Relaxed structures from a DFT study of these cases:
- an O vacancy with added N near the interface of amorphous Al2O3 on amorphous InGa3Zn2O8
- an O vacancy near the interface of amorphous Al2O3 on amorphous InGa3Zn2O8

They can include metastable forms and reference structures, such as a clean host or a free molecule. Learned potentials proposed many of the starting structures, and made any amorphous part.

A periodic cell (Al52Ga30In10NO157Zn20, charge -1), relaxed in r2SCAN:
270
Lattice="11 0 0 0 11 0 0 0 25.3497" pbc="T T T"
Ga 8.361 3.893 0.235
O 7.855 9.363 0.232
O 0.271 9.897 0.284
In 2.509 3.887 0.431
Zn 7.549 0.318 0.712
Zn 3.597 0.664 0.671
O 5.622 7.188 0.779
Ga 9.574 9.078 0.932
Ga 5.534 5.225 0.967
Ga 3.41 7.327 1.013
O 5.77 3.174 1.21
O 3.675 5.458 1.155
O 8.935 5.45 1.177
O 1.494 7.718 1.202
In 10.967 6.177 1.256
O 8.968 2.807 1.62
O 2.975 2.274 1.677
Zn 10.915 2.853 1.699
O 3.275 10.095 1.728
O 0.343 0.97 1.767
Zn 1.422 9.706 1.907
O 8.968 10.54 2.142
O 6.26 0.334 2.181
O 0.769 4.449 2.333
O 9.849 7.783 2.331
Ga 6.021 2.078 2.624
O 5.984 5.484 2.812
Zn 8.288 6.379 2.794
O 3.899 7.804 2.785
O 7.247 7.973 3.142
Ga 10.269 0.365 3.17
Zn 8.684 3.644 3.296
Ga 5.598 7.27 3.318
Ga 2.803 1.992 3.459
Ga 3.821 9.841 3.454
In 7.268 9.995 3.479
O 0.36 9.817 3.607
O 7.262 2.425 3.948
O 4.629 2.513 3.873
Zn 4.755 4.552 3.92
O 0.931 6.7 3.878
Ga 10.692 8.057 3.967
O 2.831 0.324 4.13
Ga 1.248 4.791 4.087
O 9.987 1.848 4.289
O 8.695 5.208 4.328
Zn 2.777 7.118 4.344
O 5.393 9.748 4.391
O 1.739 2.928 4.583
O 3.086 5.19 4.683
O 8.65 10.661 4.931
O 2.926 8.902 5.043
Ga 8.285 1.496 5.226
O 5.115 7.203 5.153
Zn 1.577 10.336 5.151
Ga 5.462 2.419 5.58
O 5.877 4.232 5.632
O 9.998 7.97 5.632
O 0.498 4.675 5.83
Zn 10.674 2.888 5.891
Ga 4.599 8.838 5.981
O 6.626 1.108 6.116
In 7.781 4.958 6.241
Zn 4.768 5.843 6.408
O 8.733 2.83 6.518
In 2.413 3.832 6.548
Zn 10.724 6.309 6.597
In 9.109 9.551 6.708
O 0.5 10.264 6.69
O 4.024 2.417 6.751
O 4.513 10.433 6.991
O 7.065 9.143 7.193
O 1.34 7.028 7.438
Ga 6.287 10.787 7.422
O 0.929 2.432 7.457
O 9.182 5.694 7.501
O 6.283 6.005 7.639
O 3.615 5.074 7.75
Zn 1.443 0.541 7.811
O 4.187 8.034 7.794
Ga 0.83 8.706 7.772
O 8.84 0.217 8.105
Ga 4.423 1.913 8.472
In 8.026 2.194 8.516
O 10.092 8.764 8.463
O 6.108 1.167 8.708
Zn 2.86 6.685 8.723
Ga 3.832 9.779 8.677
In 6.162 7.81 8.777
O 3.135 0.722 8.9
Ga 5.419 4.824 8.941
O 1.989 9.552 8.869
O 7.099 3.99 9.046
Ga 0.344 2.732 9.236
Zn 8.754 5.111 9.274
O 9.625 3.211 9.554
O 5.496 9.712 9.586
O 0.244 0.856 9.701
O 4.477 3.295 9.675
O 1.585 3.959 9.825
Ga 9.576 10.934 9.823
Ga 9.475 7.883 9.946
O 4.825 6.297 9.959
O 7.753 7.285 9.982
Zn 1.92 0.056 10.394
O 10.012 6.201 10.427
Zn 6.297 0.223 10.589
O 8.195 1.003 10.563
O 2.035 6.944 10.595
Ga 3.052 3.352 10.835
O 9.785 9.459 10.988
In 0.725 5.392 11.226
O 3.014 9.776 11.283
O 2.429 1.746 11.497
In 9.116 2.579 11.738
Zn 7.88 6.244 11.761
Ga 4.453 6.359 11.776
Ga 2.19 8.281 11.891
O 3.469 4.708 12.028
O 5.324 0.974 12.062
O 10.94 3.561 12.068
O 8.063 4.38 12.193
O 6.102 6.846 12.416
Zn 3.71 0.106 12.541
O 10.312 1.013 12.777
Ga 1.075 1.511 12.789
Ga 9.856 9.097 12.855
O 3.508 7.477 12.961
O 8.547 7.784 12.951
O 0.638 8.33 12.999
O 0.63 5.654 13.322
O 1.99 0.017 13.467
Ga 6.132 1.852 13.456
O 8.037 1.999 13.6
Ga 6.787 8.159 13.561
Zn 4.16 4.16 13.719
O 6.644 9.948 13.755
Al 0.12 4.06 13.853
Al 7.749 4.052 13.923
O 1.343 2.783 14.02
N 5.902 3.561 14.145
Al 0.707 7.074 14.302
O 9.741 10.016 14.438
Ga 9.447 0.935 14.568
O 9.503 3.975 14.599
O 7.54 5.64 14.829
Al 3.77 7.505 14.816
O 4.199 5.73 15.04
O 5.467 1.162 15.105
O 5.789 7.591 15.104
O 3.422 9.308 15.078
Al 2.051 10.474 15.12
O 2.11 6.84 15.277
Al 6.53 10.771 15.283
O 10.356 7.295 15.377
O 3.279 3.452 15.524
Al 5.893 5.748 15.633
Al 1.568 2.549 15.791
Al 2.57 5.143 15.847
Al 8.784 6.521 15.791
O 8.103 0.348 15.914
O 10.562 1.893 15.893
O 0.82 4.306 15.859
O 2.328 0.96 16.005
Al 4.961 2.781 15.958
Al 9.988 9.019 15.968
O 0.734 9.663 16.029
O 8.302 8.259 16.093
Al 9.878 3.57 16.377
O 5.807 9.784 16.531
O 5.812 4.226 16.685
Al 4.134 9.38 16.72
Al 6.638 8.211 16.755
O 8.154 2.894 16.959
O 9.077 5.191 16.967
O 4.123 7.673 17.038
O 6.816 6.418 17.195
Al 8.07 1.221 17.449
Al 7.391 4.446 17.412
O 4.478 1.99 17.528
O 2.642 5.329 17.599
O 2.992 10.241 17.628
Al 2.867 1.095 17.819
O 1.664 2.582 17.752
Al 1.245 9.662 17.752
Al 2.948 6.992 18.144
O 10.271 9.139 18.086
O 10.445 3.488 18.199
O 1.503 8 18.242
O 6.657 0.638 18.329
Al 1.291 4.349 18.336
O 9.46 0.842 18.483
Al 0.047 1.808 18.5
O 6.962 8.572 18.485
O 0.982 0.213 18.585
O 0.238 5.761 18.614
Al 7.367 6.875 18.947
Al 9.581 5.086 18.951
Al 10.862 7.475 18.951
Al 5.263 1.627 19.111
O 7.639 4.817 19.126
O 9.113 6.902 19.105
Al 9.553 10.27 19.333
Al 6.487 10.104 19.366
O 3.546 1.011 19.585
O 4.841 9.387 19.671
O 3.55 6.821 19.78
O 6.064 2.958 20.105
O 1.987 4.256 20.07
O 6.061 6.478 20.096
O 0.578 1.912 20.233
O 8.059 10.105 20.242
Al 1.078 0.166 20.462
Al 6.254 4.739 20.517
O 5.802 0.511 20.608
Al 5 7.864 20.644
O 2.248 9.802 20.606
Al 3.924 10.577 20.634
O 9.896 4.72 20.681
O 0.301 7.543 20.677
Al 3.034 5.512 20.819
O 10.541 10.323 20.768
Al 1.396 3.044 21.24
O 4.466 4.631 21.404
Al 6.646 1.867 21.453
Al 0.136 5.866 21.523
Al 1.845 8.182 21.529
O 6.337 8.583 21.664
O 1.886 6.254 21.931
O 3.684 8.173 21.905
Al 7.701 9.574 21.895
O 8.332 2.352 21.978
O 7.283 4.895 22.04
Al 8.974 4.227 22.146
O 2.779 2.45 22.244
O 1.086 0.423 22.273
O 0.496 3.966 22.409
O 4.017 10.951 22.476
Al 10.719 10.185 22.584
Al 4.213 3.407 22.661
O 9.192 9.06 22.724
O 5.712 2.482 22.841
O 9.876 6.055 22.764
O 7.193 0.084 22.875
Al 2.568 0.824 23.037
O 0.918 8.847 23.043
Al 8.508 1.343 23.456
Al 6.658 5.762 23.461
O 5.084 6.383 23.507
Al 4.287 7.901 23.504
Al 5.465 10.792 23.528
Al 9.321 7.48 23.555
O 10.022 0.479 23.88
O 9.319 3.796 23.954
Al 0.087 3.968 24.08
O 7.658 7.106 24.065
O 5.439 9.141 24.181
O 4.095 3.485 24.427
O 2.15 0.555 24.696
O 2.95 8.009 24.654
Al 5.756 2.599 24.767
O 6.691 4.571 24.843
Al 1.123 8.391 24.786
O 5.173 0.866 24.899
O 7.584 1.918 24.871
O 0.966 5.166 25.013
O 10.337 7.702 24.997
O 0.549 2.596 25.099
Al 6.641 8.185 25.085
Al 0.437 0.75 25.232

A periodic cell (Al52Ga30In10NO157Zn20, charge +2, net moment 1 μB), relaxed in r2SCAN:
270
Lattice="11 0 0 0 11 0 0 0 25.3497" pbc="T T T"
O 7.865 9.355 0.201
Ga 8.328 3.908 0.262
O 0.304 9.894 0.284
In 2.541 3.857 0.389
Zn 7.516 0.294 0.63
O 5.572 7.146 0.597
Zn 3.65 0.641 0.685
Ga 5.544 5.207 0.937
Ga 9.587 9.088 0.921
Ga 3.445 7.3 1.002
O 3.685 5.423 1.143
O 8.938 5.478 1.098
O 5.842 3.186 1.17
O 1.526 7.708 1.203
In 10.988 6.182 1.253
O 8.996 2.828 1.609
O 3.027 2.268 1.66
Zn 10.939 2.87 1.682
O 3.297 10.081 1.736
O 0.384 0.995 1.759
Zn 1.45 9.665 1.915
O 6.261 0.347 2.141
O 8.983 10.548 2.113
O 0.766 4.466 2.323
O 9.853 7.784 2.315
Ga 6.026 2.087 2.598
Zn 8.288 6.389 2.733
O 6 5.504 2.774
O 3.945 7.781 2.767
O 7.235 7.991 3.032
Ga 10.289 0.374 3.128
Zn 8.693 3.641 3.294
Ga 2.804 1.999 3.44
Ga 5.622 7.271 3.359
In 7.276 10.005 3.42
Ga 3.849 9.869 3.458
O 0.36 9.821 3.596
O 4.633 2.54 3.843
O 7.253 2.435 3.939
Zn 4.743 4.575 3.869
O 0.922 6.718 3.87
Ga 10.675 8.066 3.957
O 2.844 0.339 4.138
Ga 1.245 4.815 4.069
O 9.979 1.837 4.265
O 8.703 5.235 4.282
Zn 2.77 7.134 4.282
O 5.422 9.761 4.391
O 1.734 2.947 4.557
O 3.092 5.216 4.674
O 8.599 10.662 4.931
O 2.951 8.898 5.016
Zn 1.584 10.314 5.126
Ga 8.282 1.504 5.204
O 5.192 7.213 5.181
Ga 5.463 2.458 5.544
O 5.876 4.269 5.604
O 9.985 7.981 5.628
Zn 10.682 2.9 5.821
O 0.49 4.695 5.812
Ga 4.616 8.838 5.964
O 6.631 1.176 6.153
In 7.781 4.997 6.179
Zn 4.777 5.842 6.404
O 8.733 2.871 6.477
In 2.411 3.858 6.508
Zn 10.691 6.307 6.578
O 4.014 2.435 6.714
In 9.045 9.541 6.676
O 0.514 10.269 6.686
O 4.49 10.437 6.978
O 7.018 9.145 7.219
O 0.906 2.457 7.415
Ga 6.264 10.809 7.379
O 9.127 5.745 7.5
O 1.258 7.031 7.49
Zn 1.457 0.596 7.697
O 3.611 5.077 7.745
O 6.275 5.996 7.68
O 4.162 8.027 7.77
Ga 0.773 8.725 7.778
O 8.759 0.245 8.073
Ga 4.371 1.901 8.427
In 7.96 2.221 8.422
O 10.014 8.818 8.463
Ga 3.788 9.767 8.641
O 6.056 1.156 8.708
Zn 2.832 6.698 8.654
In 6.112 7.813 8.783
O 3.062 0.719 8.856
Ga 5.382 4.809 8.938
O 1.967 9.471 8.917
O 7.055 3.967 9.124
Ga 0.292 2.732 9.171
Zn 8.697 5.097 9.245
O 9.57 3.203 9.52
O 5.392 9.685 9.63
O 0.167 0.883 9.685
O 4.422 3.266 9.66
O 1.539 3.952 9.787
Ga 9.52 10.939 9.76
Ga 9.384 7.911 9.929
O 4.816 6.28 9.982
O 7.641 7.397 10.136
Zn 1.797 0.016 10.308
O 9.926 6.229 10.402
Zn 6.226 0.223 10.518
O 8.147 0.959 10.612
O 2.086 6.868 10.618
Ga 2.981 3.303 10.787
O 9.832 9.489 10.955
In 0.654 5.415 11.119
O 2.882 9.837 11.317
O 2.377 1.713 11.498
In 9.054 2.596 11.646
Ga 4.298 6.211 11.73
Zn 7.703 6.335 11.835
Ga 2.152 8.285 11.826
O 10.942 3.543 11.965
O 5.325 0.902 12.13
O 3.441 4.538 12.096
O 8.111 4.407 12.232
Zn 3.582 0.2 12.476
O 5.904 6.077 12.652
Ga 1.035 1.573 12.81
Ga 9.923 9.184 12.792
O 10.24 1.135 12.881
O 3.522 7.519 12.851
O 8.406 8.051 12.938
O 0.624 8.355 12.995
O 0.558 5.71 13.279
O 1.929 0.109 13.545
Ga 6.373 1.125 13.58
O 7.927 2.133 13.704
Al 0.116 4.078 13.659
Zn 4.13 4.061 13.784
O 1.345 2.884 14.04
Al 7.976 4.055 13.954
Al 0.633 7.109 14.307
Ga 7.377 8.797 14.251
O 6.786 10.482 14.298
Al 5.996 6.102 14.4
O 9.657 10.04 14.415
N 6.046 3.89 14.624
O 9.646 3.958 14.585
Al 3.705 7.588 14.646
Ga 9.506 0.997 14.666
O 7.742 5.778 14.677
O 4.271 5.838 14.89
O 5.841 7.813 14.897
O 3.375 9.321 15.107
O 5.452 1.342 15.236
O 2.104 6.872 15.217
Al 2.078 10.584 15.189
O 10.31 7.441 15.421
O 3.265 3.553 15.511
Al 1.503 2.58 15.835
O 10.679 1.944 15.936
Al 2.594 5.24 15.857
Al 8.741 6.65 15.886
O 2.506 1.098 16.019
O 5.935 3.88 16.012
O 8.136 8.392 16.008
Al 9.983 9.166 16.013
O 0.701 9.831 16.049
Al 6.558 0.171 16.095
O 8.361 0.437 16.118
Al 4.571 2.557 16.148
O 0.89 4.353 16.086
Al 10.03 3.693 16.376
Al 4.072 9.391 16.75
O 5.737 9.77 16.677
O 8.266 3.057 16.778
O 9.191 5.282 16.9
Al 6.295 8.04 16.856
O 6.904 6.33 17.107
O 4.296 7.693 17.106
Al 7.459 4.588 17.195
Al 8.243 1.497 17.536
O 2.759 5.381 17.595
O 2.922 10.272 17.603
O 6.594 0.998 17.83
O 4.299 2.133 17.773
O 1.643 2.587 17.815
Al 1.2 9.68 17.781
Al 2.762 1.09 18.001
O 10.273 9.185 18.062
O 10.417 3.512 18.219
Al 3.025 7.028 18.185
O 1.535 8.006 18.201
Al 1.343 4.396 18.271
O 6.868 8.396 18.516
O 0.977 0.254 18.611
O 9.473 0.965 18.643
Al 0.059 1.883 18.602
O 0.278 5.771 18.585
Al 9.614 5.077 18.921
O 7.628 4.757 18.982
Al 7.374 6.738 18.955
Al 10.88 7.452 18.958
Al 5.321 1.543 19.135
O 9.124 6.879 19.054
Al 9.578 10.32 19.348
O 4.688 9.213 19.642
O 3.534 0.882 19.678
Al 6.428 9.659 19.724
O 3.547 6.755 19.821
O 1.983 4.243 20.044
O 6.145 2.826 20.147
O 6.055 6.35 20.102
O 8.118 10.014 20.185
O 0.588 1.909 20.303
O 5.973 0.366 20.353
Al 1.065 0.161 20.51
Al 6.241 4.604 20.525
O 2.124 9.706 20.561
Al 3.794 10.376 20.635
O 9.896 4.742 20.651
O 0.274 7.496 20.689
Al 4.936 7.702 20.671
Al 3.032 5.441 20.842
O 10.524 10.349 20.806
Al 1.434 3.049 21.252
O 4.469 4.522 21.349
O 6.402 8.664 21.353
Al 6.761 1.647 21.491
Al 0.144 5.821 21.544
Al 1.801 8.14 21.557
O 8.421 2.347 21.936
O 1.899 6.236 21.938
O 3.663 8.238 21.899
Al 7.78 9.602 21.899
O 7.307 4.848 22.006
Al 8.986 4.203 22.084
O 1.136 0.374 22.296
O 2.785 2.436 22.259
O 0.504 3.981 22.387
O 4.043 10.938 22.4
Al 4.266 3.323 22.629
Al 10.734 10.195 22.629
O 7.109 0.092 22.694
O 5.747 2.384 22.802
O 9.879 5.965 22.818
O 9.217 9.058 22.762
Al 2.614 0.807 23.038
O 0.908 8.817 23.054
O 5.12 6.424 23.2
Al 6.669 5.759 23.392
Al 4.279 7.893 23.49
Al 5.479 10.803 23.471
Al 8.825 1.748 23.568
Al 9.351 7.449 23.563
O 10.103 0.548 23.913
O 9.359 3.592 23.93
O 7.657 7.119 23.979
O 5.498 9.121 24.047
Al 0.129 3.984 24.071
O 4.156 3.469 24.39
O 2.968 7.987 24.645
O 2.215 0.538 24.698
Al 5.792 2.564 24.728
O 7.604 1.924 24.85
O 6.711 4.59 24.78
Al 1.142 8.379 24.798
O 5.211 0.828 24.883
O 0.987 5.183 24.998
O 10.354 7.696 25.001
Al 6.661 8.187 25.027
O 0.636 2.613 25.081
Al 0.513 0.75 25.25

A periodic cell (Al52Ga30In10NO157Zn20, charge +3), relaxed in r2SCAN:
270
Lattice="11 0 0 0 11 0 0 0 25.3497" pbc="T T T"
Ga 8.285 3.917 0.235
O 7.86 9.383 0.204
O 0.294 9.901 0.282
In 2.522 3.851 0.368
O 5.492 7.107 0.409
Zn 7.515 0.332 0.641
Zn 3.665 0.655 0.702
Ga 5.52 5.211 0.917
Ga 9.577 9.105 0.928
Ga 3.415 7.278 0.991
O 8.885 5.497 1.064
O 5.879 3.234 1.158
O 3.66 5.407 1.151
O 1.51 7.709 1.207
In 10.954 6.185 1.267
O 8.978 2.855 1.597
O 3.042 2.291 1.657
Zn 10.915 2.881 1.68
O 3.297 10.087 1.731
O 0.384 1.011 1.763
Zn 1.45 9.674 1.906
O 6.254 0.383 2.148
O 8.98 10.573 2.111
O 0.72 4.476 2.339
O 9.829 7.796 2.324
Ga 6.027 2.126 2.593
O 5.984 5.547 2.743
Zn 8.247 6.416 2.699
O 3.945 7.776 2.739
O 7.183 8.032 2.907
Ga 10.289 0.391 3.131
Zn 8.679 3.693 3.267
Ga 2.804 2.024 3.435
Ga 5.611 7.299 3.376
Ga 3.857 9.89 3.449
In 7.272 10.024 3.406
O 0.357 9.832 3.584
O 4.631 2.573 3.833
O 7.256 2.48 3.926
Zn 4.734 4.61 3.854
O 0.9 6.726 3.87
Ga 10.663 8.081 3.958
O 2.866 0.362 4.134
Ga 1.231 4.824 4.074
Zn 2.747 7.147 4.245
O 9.981 1.85 4.268
O 8.68 5.285 4.259
O 5.426 9.749 4.382
O 1.737 2.962 4.563
O 3.082 5.241 4.672
O 8.584 10.686 4.924
O 2.956 8.902 4.989
Zn 1.593 10.327 5.091
Ga 8.272 1.534 5.181
O 5.226 7.218 5.191
Ga 5.438 2.483 5.543
O 5.855 4.291 5.594
O 9.998 8.024 5.641
Zn 10.674 2.907 5.827
O 0.478 4.702 5.817
Ga 4.608 8.835 5.955
O 6.616 1.202 6.135
In 7.766 5.023 6.152
Zn 4.762 5.856 6.412
O 8.716 2.899 6.461
In 2.4 3.88 6.513
Zn 10.682 6.322 6.574
O 3.994 2.436 6.722
In 9.033 9.579 6.672
O 0.561 10.316 6.673
O 4.466 10.437 6.966
O 7.011 9.17 7.207
Ga 6.24 10.826 7.344
O 0.899 2.464 7.426
O 9.105 5.775 7.478
O 1.252 7.049 7.47
Zn 1.554 0.64 7.614
O 6.277 5.984 7.681
O 4.17 8.013 7.748
Ga 0.784 8.754 7.731
O 3.603 5.083 7.757
O 8.768 0.276 8.077
Ga 4.367 1.903 8.436
In 7.947 2.235 8.391
O 10.037 8.885 8.447
Zn 2.812 6.707 8.643
Ga 3.791 9.748 8.632
O 6.05 1.15 8.697
In 6.125 7.814 8.763
O 3.057 0.715 8.867
Ga 5.388 4.808 8.945
O 1.983 9.431 8.909
Ga 0.286 2.704 9.19
O 7.058 3.964 9.168
Zn 8.709 5.095 9.216
O 9.56 3.2 9.508
O 5.378 9.661 9.625
O 4.422 3.265 9.669
O 0.14 0.898 9.781
O 1.543 3.928 9.799
Ga 9.511 10.945 9.767
Ga 9.437 7.934 9.888
O 4.851 6.282 9.986
O 7.682 7.475 10.108
O 9.975 6.246 10.314
Zn 1.751 10.953 10.269
Zn 6.205 0.196 10.503
O 8.123 0.935 10.637
O 2.111 6.813 10.625
Ga 2.988 3.283 10.804
O 9.895 9.491 10.959
In 0.64 5.381 11.094
O 2.843 9.803 11.309
O 2.351 1.709 11.519
In 8.961 2.626 11.614
Ga 4.329 6.178 11.723
Zn 7.741 6.433 11.779
Ga 2.17 8.233 11.82
O 10.95 3.427 11.937
O 5.237 0.83 12.095
O 3.478 4.509 12.119
O 8.338 4.589 12.181
Zn 3.473 0.2 12.442
O 5.964 6.053 12.618
Ga 0.938 1.613 12.765
O 3.555 7.485 12.848
Ga 9.979 9.149 12.786
O 8.433 8.08 12.941
O 10.101 1.213 13.01
O 0.656 8.29 13.013
O 0.49 5.655 13.253
O 1.754 0.066 13.484
Ga 6.284 1.142 13.517
O 7.57 2.438 13.512
Al 0.05 4.025 13.611
Zn 4.114 4.051 13.829
Al 8.023 4.189 13.86
O 1.297 2.882 14.064
Al 6.07 6.205 14.345
Al 0.64 7.03 14.303
Ga 7.448 8.865 14.264
O 6.893 10.566 14.264
O 9.746 9.965 14.452
O 9.627 3.89 14.608
Al 3.716 7.552 14.637
N 6.032 3.921 14.696
O 7.789 5.829 14.654
Ga 9.682 0.859 14.791
O 4.394 5.823 14.888
O 5.894 7.877 14.877
O 3.347 9.287 15.094
Al 2.051 10.545 15.111
O 5.419 1.317 15.207
O 2.142 6.768 15.175
O 10.359 7.386 15.463
O 3.281 3.545 15.554
O 2.608 1.122 15.779
Al 1.476 2.565 15.845
O 6.035 3.833 15.946
Al 2.597 5.195 15.933
Al 8.748 6.654 15.928
O 10.735 1.899 16.023
O 8.189 8.411 16.021
Al 6.582 0.201 16.067
O 8.392 0.479 16.098
Al 4.126 2.078 16.079
Al 10.048 9.094 16.054
O 0.727 9.853 16.089
O 0.91 4.319 16.19
Al 10.036 3.674 16.407
O 5.741 9.789 16.624
Al 4.073 9.405 16.735
O 8.287 3.043 16.837
O 9.219 5.261 16.898
Al 6.303 8.059 16.851
O 6.95 6.333 17.077
O 4.318 7.706 17.106
Al 7.514 4.589 17.223
Al 8.259 1.477 17.566
O 2.93 10.335 17.571
O 2.797 5.382 17.653
O 6.615 0.981 17.8
O 4.256 1.92 17.786
O 1.683 2.499 17.825
Al 1.238 9.664 17.82
O 10.326 9.158 18.089
O 1.592 7.987 18.21
Al 2.749 1.022 18.296
O 10.448 3.49 18.251
Al 1.353 4.371 18.286
Al 3.101 7.029 18.26
O 6.872 8.399 18.502
Al 0.062 1.854 18.626
O 0.297 5.753 18.599
O 0.997 0.228 18.672
O 9.492 0.919 18.652
O 7.658 4.758 18.99
Al 9.636 5.07 18.951
Al 7.393 6.752 18.957
O 9.145 6.875 19.027
Al 10.912 7.432 18.968
Al 5.372 1.477 19.134
Al 9.591 10.279 19.379
O 4.701 9.149 19.721
Al 6.424 9.61 19.767
O 3.545 0.775 19.863
O 3.58 6.749 19.911
O 6.143 2.819 20.114
O 1.99 4.218 20.058
O 6.086 6.339 20.088
O 8.142 9.917 20.188
O 6.094 0.359 20.333
O 0.596 1.893 20.329
Al 6.249 4.592 20.504
O 2.029 9.643 20.531
Al 1.05 0.142 20.572
O 9.898 4.74 20.675
O 0.252 7.466 20.706
Al 3.726 10.175 20.787
Al 3.033 5.415 20.872
Al 4.998 7.612 20.875
O 10.491 10.377 20.862
Al 1.424 3.046 21.279
O 4.475 4.489 21.353
O 6.429 8.674 21.415
Al 6.786 1.649 21.469
Al 0.143 5.808 21.581
Al 1.755 8.123 21.581
O 8.425 2.365 21.921
O 3.609 8.424 21.925
Al 7.81 9.614 21.921
O 7.29 4.853 21.993
O 1.911 6.245 21.961
Al 8.963 4.214 22.1
O 1.158 0.333 22.339
O 2.763 2.429 22.282
O 0.522 4.008 22.405
O 4.06 10.955 22.459
Al 4.266 3.278 22.609
O 7.165 0.12 22.718
Al 10.723 10.191 22.678
O 5.745 2.345 22.786
O 9.864 5.963 22.841
O 5.158 6.643 22.803
O 9.221 9.059 22.805
Al 2.625 0.811 23.074
O 0.879 8.794 23.073
Al 6.611 5.824 23.319
Al 4.27 8.001 23.498
Al 5.515 10.873 23.493
Al 8.803 1.738 23.551
Al 9.331 7.445 23.586
O 10.098 0.562 23.921
O 9.345 3.598 23.919
O 7.621 7.141 23.964
Al 0.105 4.003 24.082
O 5.498 9.187 24.078
O 4.157 3.497 24.364
O 2.948 7.961 24.634
O 2.217 0.559 24.732
Al 5.795 2.609 24.717
O 6.641 4.625 24.701
O 7.599 1.965 24.845
Al 1.119 8.365 24.81
O 5.227 0.876 24.913
O 0.966 5.199 25.011
O 10.33 7.695 25.025
Al 6.659 8.223 25.028
O 0.629 2.629 25.081
Al 0.51 0.764 25.261
